Relaxed structures from a DFT study of the etch step (*Si)2(*SiH)CH + H(g) → (*Si)2CH2 + *SiH• (H• breaking the C-Si dimer bond, from the C side; C in place of the reacting Si atom) on Si(100)-(2×1), with one H on each dimer atom

They can include metastable forms, forms that only their symmetry keeps from distorting, and reference structures, such as a clean host or a free molecule. Many lattices were held, and may come from another functional. Learned potentials proposed many of the starting structures, and made any amorphous part.

A slab (1 C, 25 H and 55 Si atoms, net moment 1 μB), relaxed in r2SCAN+rVV10 with the first 32 atoms held:
81
Lattice="10.8715 0 0 0 10.8715 0 0 0 22.5" pbc="T T F"
H 0.806 0.806 6.005
H 6.239 0.804 6
H 1.912 1.912 6.005
H 7.35 1.914 6
H 3.524 3.524 6.005
H 8.957 3.522 6
H 4.63 4.63 6.005
H 10.068 4.632 6
H 0.804 6.239 6
H 6.242 6.242 6.005
H 7.348 7.348 6.005
H 1.914 7.35 6
H 3.522 8.957 6
H 8.959 8.959 6.005
H 4.632 10.068 6
H 10.066 10.066 6.005
Si 0 0 6.928
Si 5.436 0 6.928
Si 2.718 2.718 6.928
Si 8.154 2.718 6.928
Si 0 5.436 6.928
Si 5.436 5.436 6.928
Si 2.718 8.154 6.928
Si 8.154 8.154 6.928
Si 4.077 1.359 8.287
Si 9.513 1.359 8.287
Si 1.359 4.077 8.287
Si 6.795 4.077 8.287
Si 4.077 6.795 8.287
Si 9.513 6.795 8.287
Si 1.359 9.513 8.287
Si 6.795 9.513 8.287
Si 8.131 0.023 9.639
Si 5.474 2.68 9.627
Si 10.865 2.736 9.642
Si 2.687 5.467 9.639
Si 0.008 8.145 9.634
Si 5.418 8.159 9.642
Si 8.165 5.418 9.652
Si 2.736 10.86 9.652
Si 4.089 4.065 10.87
Si 9.503 9.52 10.926
Si 1.38 1.387 10.957
Si 6.766 6.773 10.959
Si 6.802 1.352 11.082
Si 9.533 4.083 11.056
Si 1.338 6.817 11.062
Si 4.072 9.492 11.057
Si 10.87 0.017 12.236
Si 8.135 8.155 12.238
Si 2.77 2.773 12.261
Si 5.381 5.382 12.263
Si 8.194 2.719 12.446
Si 5.435 10.831 12.446
Si 10.867 5.453 12.464
Si 2.702 8.158 12.465
Si 9.628 1.33 13.733
Si 4.023 1.393 13.697
Si 6.761 4.129 13.7
Si 1.571 4.187 13.709
Si 3.967 6.583 13.71
Si 9.421 6.878 13.722
Si 6.824 9.398 13.735
Si 1.276 9.604 13.722
C 2.774 5.38 14.653
Si 2.208 0.538 14.928
Si 0.589 2.334 14.914
Si 7.616 5.944 14.929
Si 5.82 7.565 14.915
Si 10.347 8.679 14.93
Si 8.643 10.384 14.932
Si 5.434 2.717 14.977
H 3.406 4.747 15.294
H 2.163 5.991 15.332
H 6.207 1.944 15.997
H 2.589 0.173 16.325
H 0.197 2.65 16.321
H 7.981 5.565 16.326
H 5.503 7.956 16.322
H 10.724 8.303 16.325
H 8.282 10.746 16.334

A slab (1 C, 25 H and 55 Si atoms, net moment 1 μB), relaxed in r2SCAN+rVV10 with the first 32 atoms held:
81
Lattice="10.8715 0 0 0 10.8715 0 0 0 22.5" pbc="T T F"
H 0.806 0.806 6.005
H 6.239 0.804 6
H 1.912 1.912 6.005
H 7.35 1.914 6
H 3.524 3.524 6.005
H 8.957 3.522 6
H 4.63 4.63 6.005
H 10.068 4.632 6
H 0.804 6.239 6
H 6.242 6.242 6.005
H 7.348 7.348 6.005
H 1.914 7.35 6
H 3.522 8.957 6
H 8.959 8.959 6.005
H 4.632 10.068 6
H 10.066 10.066 6.005
Si 0 0 6.928
Si 5.436 0 6.928
Si 2.718 2.718 6.928
Si 8.154 2.718 6.928
Si 0 5.436 6.928
Si 5.436 5.436 6.928
Si 2.718 8.154 6.928
Si 8.154 8.154 6.928
Si 4.077 1.359 8.287
Si 9.513 1.359 8.287
Si 1.359 4.077 8.287
Si 6.795 4.077 8.287
Si 4.077 6.795 8.287
Si 9.513 6.795 8.287
Si 1.359 9.513 8.287
Si 6.795 9.513 8.287
Si 8.136 0.025 9.64
Si 5.477 2.681 9.624
Si 2.689 5.465 9.633
Si 0.012 8.143 9.636
Si 5.417 8.163 9.626
Si 10.83 2.75 9.662
Si 8.189 5.406 9.659
Si 2.738 10.854 9.651
Si 1.367 1.386 10.928
Si 4.105 4.081 10.861
Si 6.81 6.807 10.91
Si 9.52 9.533 10.926
Si 6.804 1.353 11.08
Si 1.338 6.804 11.062
Si 4.071 9.475 11.056
Si 9.498 4.075 11.152
Si 10.869 0.041 12.243
Si 2.789 2.742 12.209
Si 5.422 5.449 12.188
Si 8.176 8.15 12.231
Si 5.463 10.808 12.417
Si 0.06 5.433 12.518
Si 2.684 8.154 12.47
Si 8.079 2.723 12.559
Si 3.985 1.304 13.586
Si 1.705 4.145 13.728
Si 4.025 6.603 13.665
Si 9.444 6.86 13.728
Si 6.864 9.409 13.712
Si 1.263 9.603 13.723
Si 9.632 1.355 13.759
Si 6.56 4.177 13.786
C 3.138 5.144 14.604
Si 2.237 0.517 14.917
Si 0.644 2.327 14.921
Si 7.613 5.96 14.91
Si 5.85 7.604 14.894
Si 10.346 8.668 14.939
Si 8.664 10.387 14.941
Si 4.631 4.121 15.284
H 2.708 5.575 15.524
H 4.185 2.85 15.916
H 2.646 0.152 16.306
H 0.265 2.658 16.329
H 7.962 5.596 16.316
H 5.494 8.001 16.289
H 10.734 8.298 16.332
H 8.271 10.737 16.338
H 5.134 4.96 16.417

A slab (1 C, 25 H and 55 Si atoms, net moment 1 μB), relaxed in r2SCAN+rVV10 with the first 32 atoms held:
81
Lattice="10.8715 0 0 0 10.8715 0 0 0 22.5" pbc="T T F"
H 0.806 0.806 6.005
H 6.239 0.804 6
H 1.912 1.912 6.005
H 7.35 1.914 6
H 3.524 3.524 6.005
H 8.957 3.522 6
H 4.63 4.63 6.005
H 10.068 4.632 6
H 0.804 6.239 6
H 6.242 6.242 6.005
H 7.348 7.348 6.005
H 1.914 7.35 6
H 3.522 8.957 6
H 8.959 8.959 6.005
H 4.632 10.068 6
H 10.066 10.066 6.005
Si 0 0 6.928
Si 5.436 0 6.928
Si 2.718 2.718 6.928
Si 8.154 2.718 6.928
Si 0 5.436 6.928
Si 5.436 5.436 6.928
Si 2.718 8.154 6.928
Si 8.154 8.154 6.928
Si 4.077 1.359 8.287
Si 9.513 1.359 8.287
Si 1.359 4.077 8.287
Si 6.795 4.077 8.287
Si 4.077 6.795 8.287
Si 9.513 6.795 8.287
Si 1.359 9.513 8.287
Si 6.795 9.513 8.287
Si 8.133 0.021 9.638
Si 5.476 2.677 9.628
Si 10.867 2.736 9.642
Si 2.69 5.464 9.641
Si 0.01 8.144 9.634
Si 5.418 8.158 9.643
Si 8.164 5.419 9.651
Si 2.736 10.861 9.651
Si 4.092 4.06 10.874
Si 9.505 9.518 10.926
Si 1.381 1.388 10.958
Si 6.765 6.772 10.96
Si 6.805 1.349 11.081
Si 9.532 4.082 11.054
Si 1.339 6.816 11.063
Si 4.072 9.494 11.054
Si 0 0.017 12.236
Si 8.135 8.154 12.238
Si 2.775 2.769 12.267
Si 5.383 5.377 12.269
Si 8.196 2.723 12.443
Si 5.432 10.83 12.443
Si 10.866 5.452 12.463
Si 2.704 8.159 12.463
Si 9.628 1.332 13.73
Si 4.035 1.384 13.708
Si 6.768 4.118 13.709
Si 1.571 4.186 13.708
Si 3.968 6.582 13.71
Si 9.42 6.877 13.724
Si 6.821 9.397 13.732
Si 1.277 9.604 13.724
C 2.759 5.394 14.652
Si 2.212 0.538 14.931
Si 0.591 2.333 14.913
Si 7.616 5.939 14.932
Si 5.822 7.562 14.915
Si 10.343 8.682 14.931
Si 8.637 10.39 14.929
Si 5.489 2.664 14.987
H 3.372 4.78 15.325
H 2.13 6.021 15.301
H 4.891 3.263 16.218
H 2.584 0.171 16.33
H 0.199 2.649 16.32
H 7.982 5.567 16.33
H 5.505 7.953 16.322
H 10.719 8.308 16.327
H 8.275 10.752 16.331

A slab (1 C, 25 H and 55 Si atoms, net moment 1 μB), relaxed in r2SCAN+rVV10 with the first 32 atoms held:
81
Lattice="10.8715 0 0 0 10.8715 0 0 0 22.5" pbc="T T F"
H 0.806 0.806 6.005
H 6.239 0.804 6
H 1.912 1.912 6.005
H 7.35 1.914 6
H 3.524 3.524 6.005
H 8.957 3.522 6
H 4.63 4.63 6.005
H 10.068 4.632 6
H 0.804 6.239 6
H 6.242 6.242 6.005
H 7.348 7.348 6.005
H 1.914 7.35 6
H 3.522 8.957 6
H 8.959 8.959 6.005
H 4.632 10.068 6
H 10.066 10.066 6.005
Si 0 0 6.928
Si 5.436 0 6.928
Si 2.718 2.718 6.928
Si 8.154 2.718 6.928
Si 0 5.436 6.928
Si 5.436 5.436 6.928
Si 2.718 8.154 6.928
Si 8.154 8.154 6.928
Si 4.077 1.359 8.287
Si 9.513 1.359 8.287
Si 1.359 4.077 8.287
Si 6.795 4.077 8.287
Si 4.077 6.795 8.287
Si 9.513 6.795 8.287
Si 1.359 9.513 8.287
Si 6.795 9.513 8.287
Si 8.131 0.023 9.639
Si 5.474 2.679 9.628
Si 10.867 2.736 9.641
Si 2.688 5.466 9.639
Si 0.009 8.145 9.633
Si 5.419 8.158 9.641
Si 8.164 5.418 9.652
Si 2.736 10.86 9.652
Si 4.089 4.064 10.871
Si 9.503 9.52 10.925
Si 1.382 1.389 10.959
Si 6.764 6.771 10.96
Si 6.803 1.352 11.083
Si 9.533 4.082 11.054
Si 1.338 6.817 11.061
Si 4.073 9.492 11.055
Si 0 0.016 12.234
Si 8.135 8.153 12.237
Si 2.775 2.772 12.266
Si 5.382 5.378 12.267
Si 8.196 2.719 12.446
Si 5.435 10.83 12.446
Si 10.867 5.451 12.462
Si 2.704 8.158 12.462
Si 9.63 1.329 13.731
Si 4.029 1.393 13.702
Si 6.76 4.123 13.703
Si 1.57 4.187 13.709
Si 3.967 6.583 13.71
Si 9.421 6.875 13.722
Si 6.824 9.397 13.734
Si 1.278 9.604 13.72
C 2.758 5.394 14.652
Si 2.213 0.537 14.928
Si 0.591 2.332 14.914
Si 7.615 5.94 14.929
Si 5.821 7.563 14.915
Si 10.35 8.677 14.927
Si 8.645 10.382 14.929
Si 5.442 2.71 14.991
H 3.376 4.776 15.321
H 2.132 6.02 15.304
H 6.237 1.915 15.977
H 2.584 0.168 16.326
H 0.195 2.648 16.32
H 7.984 5.567 16.326
H 5.503 7.958 16.32
H 10.727 8.301 16.323
H 8.285 10.742 16.332
